Relaxed structures from a DFT study of Si on Ga's site at the antiphase boundary on (110) in GaSb (F-43m)

They can include metastable forms, forms that only their symmetry keeps from distorting, and reference structures, such as a clean host or a free molecule. Many lattices were held, and may come from another functional. Learned potentials proposed many of the starting structures, and made any amorphous part.

A periodic cell with the fault and a point defect at one site (63 Ga, 64 Sb and 1 Si atoms, charge +1), relaxed in r2SCAN:
128
Lattice="8.673 -6.1327 0 8.673 6.1327 0 0 0 34.7238" pbc="T T T"
Ga 6.504 -3.016 1.052
Ga 10.843 -3.016 1.052
Sb 4.342 -1.477 1.061
Sb 8.674 -1.485 1.06
Sb 13.005 -1.477 1.061
Ga 6.5 3.122 1.06
Ga 10.847 3.122 1.06
Sb 8.673 4.646 1.078
Ga 8.674 -6.068 3.229
Sb 6.494 -4.563 3.223
Sb 10.853 -4.563 3.223
Ga 4.357 0.042 3.232
Ga 8.674 0.049 3.218
Ga 12.99 0.041 3.232
Sb 6.517 1.596 3.239
Sb 10.831 1.595 3.239
Ga 6.538 -3.01 5.359
Ga 10.81 -3.01 5.359
Sb 4.359 -1.486 5.413
Sb 8.674 -1.455 5.407
Sb 12.989 -1.486 5.413
Ga 6.481 3.127 5.409
Ga 10.867 3.127 5.409
Sb 8.674 4.672 5.439
Sb 2.157 1.475 7.495
Sb 6.492 1.489 7.501
Sb 10.856 1.489 7.501
Sb 15.191 1.475 7.495
Si 8.674 6.097 7.644
Ga 4.344 -0.107 7.685
Ga 8.674 -0.065 7.682
Ga 13.004 -0.107 7.685
Ga 8.674 4.667 9.643
Ga 4.348 -1.495 9.668
Ga 8.674 -1.47 9.661
Ga 13 -1.495 9.668
Sb 6.525 -3.051 9.846
Sb 10.823 -3.052 9.846
Sb 6.508 3.109 9.82
Sb 10.84 3.108 9.821
Sb 4.356 -0.065 11.916
Sb 8.674 -0.07 11.926
Sb 12.992 -0.065 11.916
Sb 8.674 6.075 11.904
Ga 2.18 1.453 11.959
Ga 6.522 1.474 11.95
Ga 10.826 1.474 11.95
Ga 15.168 1.453 11.958
Sb 6.505 -3.116 14.1
Sb 10.843 -3.116 14.1
Ga 4.344 -1.575 14.105
Ga 8.674 -1.585 14.109
Ga 13.004 -1.575 14.105
Sb 6.501 3.024 14.097
Sb 10.847 3.025 14.097
Ga 8.674 4.545 14.09
Sb 4.338 -0.049 16.27
Sb 8.673 -0.048 16.268
Sb 13.008 -0.048 16.27
Ga 2.169 1.48 16.272
Ga 6.505 1.484 16.271
Ga 10.841 1.484 16.27
Ga 15.178 1.481 16.272
Sb 8.673 6.083 16.254
Sb 6.506 -3.115 18.433
Sb 10.84 -3.115 18.433
Ga 4.337 -1.585 18.441
Ga 8.673 -1.583 18.44
Ga 13.009 -1.585 18.441
Sb 6.505 3.018 18.432
Sb 10.841 3.019 18.432
Ga 8.673 4.549 18.43
Sb 4.337 -0.046 20.603
Sb 8.673 -0.046 20.603
Sb 13.009 -0.046 20.603
Ga 2.168 1.485 20.604
Ga 6.505 1.486 20.604
Ga 10.841 1.486 20.604
Ga 15.178 1.485 20.604
Sb 8.673 6.086 20.597
Sb 6.505 -3.131 22.778
Sb 10.841 -3.131 22.778
Ga 4.337 -1.605 22.756
Ga 8.673 -1.605 22.756
Ga 13.009 -1.605 22.756
Sb 6.505 3.002 22.778
Sb 10.841 3.003 22.778
Ga 8.673 4.528 22.753
Sb 8.674 -6.095 24.858
Sb 4.337 0.037 24.859
Sb 8.673 0.038 24.859
Sb 13.01 0.038 24.859
Ga 6.505 -4.545 25.042
Ga 10.842 -4.545 25.042
Ga 6.505 1.588 25.042
Ga 10.842 1.588 25.042
Ga 6.505 -3.114 27.009
Ga 10.842 -3.114 27.009
Ga 6.505 3.019 27.009
Ga 10.843 3.019 27.01
Sb 4.338 -1.563 27.195
Sb 8.674 -1.564 27.194
Sb 13.01 -1.563 27.195
Sb 8.674 4.568 27.196
Ga 8.674 -6.055 29.3
Sb 6.506 -4.529 29.274
Sb 10.842 -4.529 29.274
Ga 4.338 0.079 29.297
Ga 8.674 0.079 29.295
Ga 13.01 0.08 29.297
Sb 6.506 1.605 29.275
Sb 10.842 1.605 29.275
Ga 6.507 -3.013 31.446
Ga 10.841 -3.013 31.446
Sb 8.674 -1.481 31.449
Ga 6.506 3.12 31.449
Ga 10.842 3.12 31.449
Sb 4.338 -1.482 31.45
Sb 13.01 -1.482 31.45
Sb 8.674 4.651 31.458
Ga 8.674 -6.079 33.624
Sb 6.505 -4.549 33.617
Sb 10.842 -4.549 33.617
Ga 4.339 0.056 33.611
Ga 8.674 0.054 33.613
Ga 13.008 0.056 33.611
Sb 6.506 1.587 33.623
Sb 10.841 1.588 33.623

A periodic cell with the fault and a point defect at one site (63 Ga, 64 Sb and 1 Si atoms, charge +1), relaxed in r2SCAN:
128
Lattice="8.673 -6.1327 0 8.673 6.1327 0 0 0 34.7238" pbc="T T T"
Ga 6.486 -3.022 1.066
Ga 10.842 -2.995 1.06
Sb 4.326 -1.47 1.066
Sb 8.662 -1.492 1.052
Sb 13.022 -1.493 1.051
Ga 6.525 3.111 1.065
Ga 10.842 3.116 1.052
Sb 8.686 4.662 1.066
Ga 8.652 -6.095 3.25
Sb 6.486 -4.572 3.235
Ga 4.359 0.038 3.25
Ga 8.704 0.029 3.209
Ga 12.981 0.029 3.208
Sb 6.525 1.561 3.235
Sb 10.842 1.59 3.231
Sb 10.842 -4.539 3.261
Ga 6.508 -3.037 5.388
Si 10.842 -3.011 5.393
Sb 4.352 -1.477 5.416
Sb 8.701 -1.493 5.414
Sb 12.982 -1.492 5.413
Ga 6.502 3.096 5.388
Ga 10.842 3.131 5.39
Sb 8.658 4.655 5.416
Sb 2.168 1.507 7.473
Sb 6.524 1.485 7.496
Sb 10.842 1.511 7.502
Sb 15.16 1.484 7.497
Ga 4.359 -0.059 7.67
Ga 8.703 -0.068 7.706
Ga 12.98 -0.067 7.706
Ga 8.652 6.073 7.67
Ga 4.317 -1.462 9.665
Ga 8.661 -1.488 9.671
Ga 13.022 -1.489 9.671
Ga 8.695 4.671 9.665
Sb 6.484 -3.03 9.828
Sb 10.841 -3.024 9.828
Sb 6.527 3.103 9.828
Sb 10.842 3.1 9.847
Sb 4.343 -0.059 11.924
Sb 8.672 -0.068 11.924
Sb 13.012 -0.069 11.924
Ga 2.169 1.454 11.942
Ga 6.512 1.47 11.948
Ga 15.172 1.469 11.948
Sb 8.668 6.074 11.924
Ga 10.842 1.455 11.954
Sb 6.504 -3.112 14.098
Sb 10.841 -3.111 14.087
Ga 4.337 -1.579 14.105
Ga 8.672 -1.581 14.107
Ga 13.011 -1.581 14.107
Sb 6.507 3.021 14.098
Sb 10.842 3.021 14.096
Ga 8.673 4.553 14.105
Sb 4.336 -0.048 16.268
Sb 8.674 -0.048 16.269
Sb 13.009 -0.049 16.269
Ga 2.168 1.483 16.262
Ga 6.506 1.482 16.269
Ga 10.841 1.484 16.269
Ga 15.177 1.482 16.269
Sb 8.674 6.085 16.268
Sb 6.505 -3.115 18.431
Sb 10.842 -3.115 18.428
Ga 4.336 -1.584 18.439
Ga 8.673 -1.584 18.437
Ga 13.009 -1.584 18.439
Sb 6.505 3.018 18.431
Sb 10.842 3.018 18.432
Ga 8.674 4.549 18.437
Sb 4.337 -0.045 20.602
Sb 8.674 -0.046 20.601
Sb 13.01 -0.045 20.602
Ga 2.168 1.486 20.6
Ga 6.506 1.486 20.601
Ga 10.841 1.486 20.602
Ga 15.178 1.486 20.601
Sb 8.673 6.087 20.601
Sb 6.505 -3.13 22.777
Sb 10.842 -3.13 22.777
Ga 4.337 -1.604 22.754
Ga 8.674 -1.605 22.753
Ga 13.01 -1.605 22.754
Sb 6.506 3.003 22.777
Sb 10.842 3.003 22.777
Ga 8.674 4.529 22.753
Sb 8.674 -6.093 24.858
Sb 4.338 0.039 24.858
Sb 8.675 0.039 24.857
Sb 13.011 0.039 24.857
Ga 6.505 -4.543 25.04
Ga 10.843 -4.544 25.042
Ga 6.507 1.59 25.04
Ga 10.843 1.59 25.039
Ga 6.505 -3.113 27.007
Ga 10.843 -3.114 27.011
Ga 6.506 3.02 27.007
Ga 10.843 3.02 27.006
Sb 4.338 -1.562 27.194
Sb 8.675 -1.563 27.192
Sb 13.011 -1.562 27.193
Sb 8.675 4.571 27.194
Ga 8.675 -6.053 29.295
Sb 6.506 -4.528 29.273
Sb 10.843 -4.528 29.281
Ga 4.338 0.08 29.296
Ga 8.676 0.079 29.292
Ga 13.01 0.08 29.293
Sb 6.507 1.604 29.273
Sb 10.843 1.606 29.273
Ga 6.504 -3.013 31.445
Sb 8.674 -1.484 31.446
Sb 13.012 -1.483 31.446
Ga 6.508 3.12 31.445
Ga 10.843 3.119 31.447
Ga 10.843 -3.014 31.458
Sb 4.338 -1.48 31.451
Sb 8.675 4.653 31.451
Ga 8.669 -6.077 33.613
Sb 10.842 -4.553 33.636
Sb 6.501 -4.544 33.62
Ga 4.343 0.057 33.613
Ga 8.673 0.052 33.605
Ga 13.012 0.052 33.604
Sb 6.511 1.589 33.62
Sb 10.842 1.582 33.618

A periodic cell with the fault and a point defect at one site (63 Ga, 64 Sb and 1 Si atoms, charge +1), relaxed in r2SCAN:
128
Lattice="8.673 -6.1327 0 8.673 6.1327 0 0 0 34.7238" pbc="T T T"
Ga 6.535 -3.036 1.042
Ga 10.815 -3.036 1.042
Sb 4.357 -1.504 1.063
Sb 8.675 -1.478 1.058
Sb 12.993 -1.504 1.063
Ga 6.486 3.105 1.084
Ga 10.864 3.106 1.084
Sb 8.675 4.661 1.088
Si 8.674 -6.095 3.233
Sb 6.529 -4.578 3.238
Sb 10.82 -4.578 3.238
Ga 4.338 -0.001 3.235
Ga 8.675 0.032 3.235
Ga 13.011 -0.001 3.235
Sb 6.494 1.566 3.239
Sb 10.855 1.566 3.238
Ga 6.536 -3.01 5.418
Ga 10.812 -3.01 5.418
Sb 4.357 -1.485 5.418
Sb 8.674 -1.456 5.425
Sb 12.991 -1.484 5.418
Ga 6.485 3.132 5.374
Ga 10.863 3.132 5.374
Sb 8.674 4.681 5.389
Sb 2.179 1.493 7.511
Sb 6.519 1.517 7.495
Sb 10.828 1.517 7.495
Sb 15.169 1.493 7.511
Ga 4.359 -0.054 7.686
Ga 12.989 -0.054 7.686
Ga 8.674 -0.05 7.7
Ga 8.674 6.096 7.687
Ga 8.674 4.641 9.645
Ga 4.345 -1.471 9.664
Ga 8.674 -1.478 9.666
Ga 13.002 -1.471 9.664
Sb 6.506 -3.03 9.844
Sb 10.842 -3.03 9.844
Sb 6.499 3.108 9.838
Sb 10.849 3.108 9.838
Sb 4.338 -0.063 11.924
Sb 8.673 -0.062 11.922
Sb 13.009 -0.063 11.924
Ga 6.505 1.464 11.95
Ga 10.842 1.464 11.95
Sb 8.673 6.067 11.905
Ga 2.168 1.46 11.952
Ga 15.179 1.46 11.952
Sb 6.506 -3.112 14.097
Sb 10.84 -3.112 14.097
Ga 4.337 -1.581 14.103
Ga 8.673 -1.579 14.104
Ga 13.008 -1.581 14.103
Sb 6.505 3.022 14.096
Sb 10.841 3.022 14.096
Ga 8.673 4.553 14.092
Sb 4.336 -0.048 16.267
Sb 8.673 -0.047 16.268
Sb 13.009 -0.048 16.267
Ga 2.167 1.482 16.266
Ga 6.505 1.484 16.266
Ga 10.84 1.484 16.266
Ga 15.178 1.482 16.266
Sb 8.672 6.084 16.261
Sb 6.504 -3.115 18.43
Sb 10.841 -3.115 18.43
Ga 4.336 -1.583 18.436
Ga 8.673 -1.584 18.435
Ga 13.008 -1.583 18.436
Sb 6.504 3.019 18.43
Sb 10.841 3.019 18.43
Ga 8.672 4.549 18.432
Sb 4.337 -0.045 20.601
Sb 8.673 -0.045 20.6
Sb 13.009 -0.045 20.601
Ga 2.168 1.486 20.598
Ga 6.505 1.487 20.599
Ga 10.841 1.487 20.599
Ga 15.178 1.486 20.598
Sb 8.673 6.087 20.599
Ga 8.673 -1.604 22.75
Sb 6.506 -3.13 22.775
Sb 10.841 -3.13 22.775
Ga 4.337 -1.604 22.751
Ga 13.009 -1.604 22.751
Sb 6.505 3.004 22.775
Sb 10.842 3.004 22.776
Ga 8.673 4.529 22.752
Sb 8.674 -6.094 24.86
Sb 4.338 0.039 24.856
Sb 8.674 0.04 24.855
Sb 13.01 0.039 24.856
Ga 6.506 -4.544 25.036
Ga 10.842 -4.544 25.036
Ga 6.506 1.59 25.037
Ga 10.842 1.59 25.037
Ga 6.507 -3.113 27.002
Ga 10.842 -3.113 27.003
Ga 6.506 3.02 27.005
Ga 10.843 3.02 27.005
Sb 4.339 -1.563 27.192
Sb 8.675 -1.561 27.191
Sb 13.01 -1.563 27.192
Sb 8.675 4.569 27.198
Ga 8.675 -6.056 29.303
Sb 6.507 -4.531 29.269
Sb 10.843 -4.531 29.269
Ga 4.34 0.08 29.291
Ga 8.675 0.078 29.292
Ga 13.01 0.08 29.291
Sb 6.507 1.606 29.274
Sb 10.843 1.606 29.274
Ga 6.505 -3.017 31.438
Ga 10.844 -3.017 31.438
Sb 4.344 -1.479 31.448
Sb 8.675 -1.486 31.447
Sb 13.006 -1.479 31.448
Ga 6.501 3.12 31.446
Ga 10.849 3.12 31.447
Sb 8.675 4.644 31.464
Ga 8.675 -6.062 33.612
Sb 6.495 -4.559 33.61
Sb 10.855 -4.559 33.61
Ga 4.357 0.045 33.618
Ga 8.675 0.05 33.605
Ga 12.993 0.045 33.618
Sb 6.518 1.595 33.625
Sb 10.832 1.595 33.626

A periodic cell with the fault and a point defect at one site (63 Ga, 64 Sb and 1 Si atoms, charge +1), relaxed in r2SCAN:
128
Lattice="8.673 -6.1327 0 8.673 6.1327 0 0 0 34.7238" pbc="T T T"
Ga 6.505 -3.066 1.07
Si 10.842 -3.029 1.068
Sb 4.35 -1.499 1.066
Sb 8.697 -1.512 1.066
Sb 12.987 -1.511 1.065
Ga 6.505 3.067 1.07
Ga 10.842 3.101 1.07
Sb 8.661 4.633 1.066
Ga 8.653 -6.095 3.221
Sb 6.486 -4.572 3.241
Sb 10.842 -4.539 3.213
Ga 4.357 0.038 3.22
Sb 6.525 1.561 3.242
Sb 10.842 1.588 3.247
Ga 8.704 0.028 3.263
Ga 12.981 0.028 3.263
Ga 6.486 -2.995 5.393
Ga 10.842 -2.975 5.4
Sb 8.663 -1.474 5.431
Sb 13.02 -1.474 5.431
Sb 4.325 -1.45 5.414
Ga 6.524 3.138 5.393
Ga 10.842 3.142 5.407
Sb 8.686 4.683 5.415
Sb 2.169 1.496 7.489
Sb 6.511 1.509 7.501
Sb 10.841 1.502 7.503
Sb 15.173 1.509 7.501
Ga 4.343 -0.045 7.691
Ga 8.672 -0.048 7.699
Ga 13.011 -0.047 7.699
Ga 8.667 6.087 7.691
Ga 4.338 -1.474 9.66
Ga 8.673 -1.477 9.664
Ga 13.011 -1.477 9.663
Ga 8.673 4.659 9.661
Sb 6.504 -3.026 9.84
Sb 10.842 -3.028 9.827
Sb 6.507 3.107 9.84
Sb 10.842 3.107 9.838
Sb 4.337 -0.062 11.92
Sb 8.675 -0.062 11.922
Sb 13.009 -0.063 11.922
Ga 2.169 1.464 11.941
Ga 6.506 1.462 11.948
Ga 10.842 1.465 11.948
Ga 15.178 1.462 11.948
Sb 8.674 6.071 11.92
Sb 6.505 -3.11 14.095
Sb 10.842 -3.111 14.091
Ga 4.337 -1.578 14.1
Ga 8.674 -1.579 14.101
Ga 13.01 -1.579 14.101
Sb 6.506 3.023 14.095
Sb 10.842 3.023 14.096
Ga 8.674 4.554 14.1
Sb 4.337 -0.046 16.266
Sb 8.674 -0.046 16.266
Sb 13.01 -0.046 16.266
Ga 2.169 1.484 16.262
Ga 6.506 1.485 16.264
Ga 10.842 1.485 16.264
Ga 15.178 1.485 16.264
Sb 8.673 6.087 16.265
Sb 6.505 -3.112 18.429
Sb 10.842 -3.113 18.429
Ga 4.337 -1.581 18.433
Ga 8.674 -1.582 18.432
Ga 13.01 -1.582 18.433
Sb 6.505 3.021 18.429
Sb 10.842 3.021 18.429
Ga 8.674 4.551 18.432
Sb 4.337 -0.042 20.6
Sb 8.674 -0.043 20.598
Sb 13.01 -0.043 20.599
Ga 2.169 1.489 20.598
Ga 6.506 1.488 20.596
Ga 10.842 1.489 20.595
Ga 15.178 1.489 20.596
Sb 8.674 6.09 20.599
Ga 4.338 -1.602 22.748
Ga 8.675 -1.603 22.747
Ga 13.01 -1.603 22.748
Ga 8.674 4.531 22.747
Sb 6.506 -3.128 22.774
Sb 10.842 -3.128 22.779
Sb 6.506 3.005 22.774
Sb 10.842 3.006 22.773
Sb 8.674 -6.092 24.855
Sb 4.339 0.041 24.856
Sb 8.675 0.041 24.853
Sb 13.01 0.041 24.853
Ga 6.505 -4.542 25.034
Ga 10.843 -4.544 25.041
Ga 6.507 1.591 25.033
Ga 10.842 1.593 25.033
Ga 6.504 -3.112 27.001
Ga 10.843 -3.115 27.013
Ga 6.508 3.021 27
Ga 10.843 3.021 27.002
Sb 4.338 -1.56 27.193
Sb 8.674 -1.564 27.187
Sb 13.012 -1.563 27.188
Sb 8.674 4.573 27.192
Ga 8.669 -6.053 29.292
Sb 6.501 -4.525 29.271
Sb 10.842 -4.534 29.287
Ga 4.343 0.081 29.293
Ga 8.673 0.076 29.284
Ga 13.011 0.077 29.284
Sb 6.511 1.608 29.271
Sb 10.842 1.6 29.269
Ga 10.841 -2.997 31.446
Sb 8.662 -1.493 31.438
Sb 13.022 -1.494 31.438
Ga 10.842 3.114 31.438
Ga 6.487 -3.024 31.452
Sb 4.326 -1.472 31.453
Ga 6.524 3.108 31.452
Sb 8.685 4.66 31.453
Ga 8.653 -6.095 33.636
Sb 6.487 -4.571 33.622
Sb 10.842 -4.538 33.647
Ga 4.358 0.04 33.636
Ga 8.703 0.031 33.595
Ga 12.982 0.031 33.594
Sb 6.524 1.562 33.623
Sb 10.842 1.589 33.617
